Relaxed crystal structures

TiNi2Si2Bi (P63/mmc), relaxed in r2SCAN:
{"group": "P6_3/mmc", "cell": {"a": 3.85, "c": 14.87}, "sites": [["Ti", "2b", 0, 0, 0.25], ["Ni", "4f", "1/3", "2/3", 0.1311], ["Si", "4f", "1/3", "2/3", 0.6584], ["Bi", "2a", 0, 0, 0]]}

TiNi2Si2Bi (P4mm), relaxed in r2SCAN:
{"group": "P4mm", "cell": {"a": 3.565, "c": 22.944}, "sites": [["Ti", "1a", 0, 0, 0.0044], ["Si", "1b", 0.5, 0.5, 0.0393], ["Ni", "2c", 0.5, 0, 0.1005], ["Si", "1a", 0, 0, 0.1601], ["Ti", "1b", 0.5, 0.5, 0.21], ["Si", "1a", 0, 0, 0.2586], ["Ni", "2c", 0.5, 0, 0.3178], ["Si", "1b", 0.5, 0.5, 0.3772], ["Ti", "1a", 0, 0, 0.4263], ["Si", "1b", 0.5, 0.5, 0.4758], ["Ni", "2c", 0.5, 0, 0.5351], ["Si", "1a", 0, 0, 0.5972], ["Bi", "1b", 0.5, 0.5, 0.6856], ["Bi", "1a", 0, 0, 0.7866], ["Bi", "1b", 0.5, 0.5, 0.9201]]}

TiNi2Si2Bi (Pmmm), relaxed in r2SCAN:
{"group": "Pmmm", "cell": {"a": 3.591, "b": 3.51, "c": 22.601}, "sites": [["Ti", "1a", 0, 0, 0], ["Si", "2t", 0.5, 0.5, 0.05], ["Ni", "2s", 0.5, 0, 0.1119], ["Ni", "2r", 0, 0.5, 0.109], ["Si", "2q", 0, 0, 0.1706], ["Ti", "2t", 0.5, 0.5, 0.2202], ["Si", "2q", 0, 0, 0.271], ["Ni", "2s", 0.5, 0, 0.3277], ["Bi", "2r", 0, 0.5, 0.3843], ["Bi", "1d", 0.5, 0, 0.5]]}

TiNi2Si2Bi (Pm), relaxed in r2SCAN:
{"group": "Pm", "cell": {"a": 7.194, "b": 3.521, "c": 47.316, "beta": 91.64}, "sites": [["Ti", "1a", 0.68, 0, 0.0028], ["Ti", "1b", 0.2915, 0.5, 0.9976], ["Ni", "1a", 0.0691, 0, 0.02], ["Si", "1b", 0.8818, 0.5, 0.0282], ["Si", "1a", 0.3875, 0, 0.0337], ["Ni", "1b", 0.571, 0.5, 0.0462], ["Ti", "1b", 0.1892, 0.5, 0.0611], ["Ti", "1a", 0.8389, 0, 0.0675], ["Ni", "1a", 0.4526, 0, 0.0826], ["Si", "1b", 0.6416, 0.5, 0.0945], ["Si", "1a", 0.1422, 0, 0.0992], ["Ni", "1b", 0.9578, 0.5, 0.1112], ["Ti", "1a", 0.7026, 0, 0.1328], ["Ti", "1b", 0.3485, 0.5, 0.1259], ["Ni", "1a", 0.0923, 0, 0.1476], ["Si", "1b", 0.9083, 0.5, 0.1597], ["Si", "1a", 0.409, 0, 0.1642], ["Ni", "1b", 0.598, 0.5, 0.1762], ["Ti", "1b", 0.2136, 0.5, 0.1911], ["Ti", "1a", 0.8619, 0, 0.198], ["Ni", "1a", 0.4774, 0, 0.2126], ["Si", "1b", 0.6663, 0.5, 0.2247], ["Si", "1a", 0.1673, 0, 0.2294], ["Ni", "1b", 0.9838, 0.5, 0.2415], ["Ti", "1a", 0.7266, 0, 0.2628], ["Ti", "1b", 0.3734, 0.5, 0.256], ["Ni", "1a", 0.1179, 0, 0.2783], ["Si", "1b", 0.932, 0.5, 0.2898], ["Si", "1a", 0.4354, 0, 0.2942], ["Ni", "1b", 0.6233, 0.5, 0.3059], ["Ti", "1b", 0.2375, 0.5, 0.3211], ["Ti", "1a", 0.8824, 0, 0.3281], ["Ni", "1a", 0.5069, 0, 0.3418], ["Si", "1b", 0.678, 0.5, 0.3556], ["Si", "1a", 0.2165, 0, 0.3605], ["Ni", "1b", 0.9872, 0.5, 0.3652], ["Ni", "1a", 0.7262, 0, 0.3883], ["Ni", "1b", 0.241, 0.5, 0.3968], ["Si", "1a", 1.0275, 0, 0.4003], ["Si", "1a", 0.4395, 0, 0.4075], ["Si", "1b", 0.6999, 0.5, 0.4211], ["Si", "1b", 0.0978, 0.5, 0.4403], ["Ni", "1a", 0.8903, 0, 0.4418], ["Ni", "1b", 0.4143, 0.5, 0.4418], ["Ni", "1a", 0.202, 0, 0.4707], ["Ni", "1b", 0.7125, 0.5, 0.4708], ["Si", "1a", 0.5118, 0, 0.4732], ["Si", "1a", 0.9068, 0, 0.4896], ["Si", "1b", 0.1791, 0.5, 0.5015], ["Si", "1b", 0.5749, 0.5, 0.5156], ["Ni", "1a", 0.376, 0, 0.519], ["Ni", "1b", 0.8847, 0.5, 0.5206], ["Ni", "1a", 0.6799, 0, 0.5475], ["Ni", "1b", 0.1922, 0.5, 0.5494], ["Si", "1a", 0.9898, 0, 0.5525], ["Si", "1a", 0.3903, 0, 0.5678], ["Si", "1b", 0.6574, 0.5, 0.5785], ["Si", "1b", 1.0524, 0.5, 0.5922], ["Ni", "1a", 0.8596, 0, 0.5982], ["Ni", "1b", 0.3658, 0.5, 0.5984], ["Bi", "1b", 0.6683, 0.5, 0.6358], ["Bi", "1a", 0.203, 0, 0.6349], ["Bi", "1b", -0.021, 0.5, 0.6976], ["Bi", "1b", 0.557, 0.5, 0.7134], ["Bi", "1b", 0.179, 0.5, 0.7555], ["Bi", "1b", 0.7557, 0.5, 0.7719], ["Bi", "1b", 0.4524, 0.5, 0.8211], ["Bi", "1b", 0.0324, 0.5, 0.8386], ["Bi", "1b", 0.6468, 0.5, 0.8802], ["Bi", "1b", 0.2308, 0.5, 0.8971], ["Bi", "1b", 0.575, 0.5, 0.9549], ["Bi", "1a", 0.0287, 0, 0.9635]]}

TiNi2Si2Bi (Pmn21), relaxed in r2SCAN:
{"group": "Pmn2_1", "cell": {"a": 3.65, "b": 31.05, "c": 6.941}, "sites": [["Ti", "2a", 0, 0.1247, 0], ["Ti", "2a", 0, 0.2238, 0.1486], ["Ti", "2a", 0, 0.766, 0.0041], ["Ti", "2a", 0, 0.8659, 0.1486], ["Ni", "2a", 0, 0.1037, 0.3804], ["Ni", "2a", 0, 0.201, 0.7683], ["Ni", "2a", 0, 0.2957, 0.3885], ["Ni", "2a", 0, 0.3038, 0.0082], ["Ni", "2a", 0, 0.746, 0.3783], ["Ni", "2a", 0, 0.8422, 0.768], ["Ni", "2a", 0, 0.9416, 0.3895], ["Ni", "2a", 0, 0.9484, 0.0002], ["Si", "2a", 0, 0.0198, 0.3564], ["Si", "2a", 0, 0.0245, 0.0179], ["Si", "2a", 0, 0.0755, 0.6943], ["Si", "2a", 0, 0.1763, 0.4535], ["Si", "2a", 0, 0.2769, 0.7058], ["Si", "2a", 0, 0.7174, 0.6934], ["Si", "2a", 0, 0.8179, 0.4509], ["Si", "2a", 0, 0.9158, 0.7028], ["Bi", "2a", 0, 0.4577, 0.4008], ["Bi", "2a", 0, 0.4576, 0.9628], ["Bi", "2a", 0, 0.6385, 0.4081], ["Bi", "2a", 0, 0.6424, 0.9607]]}
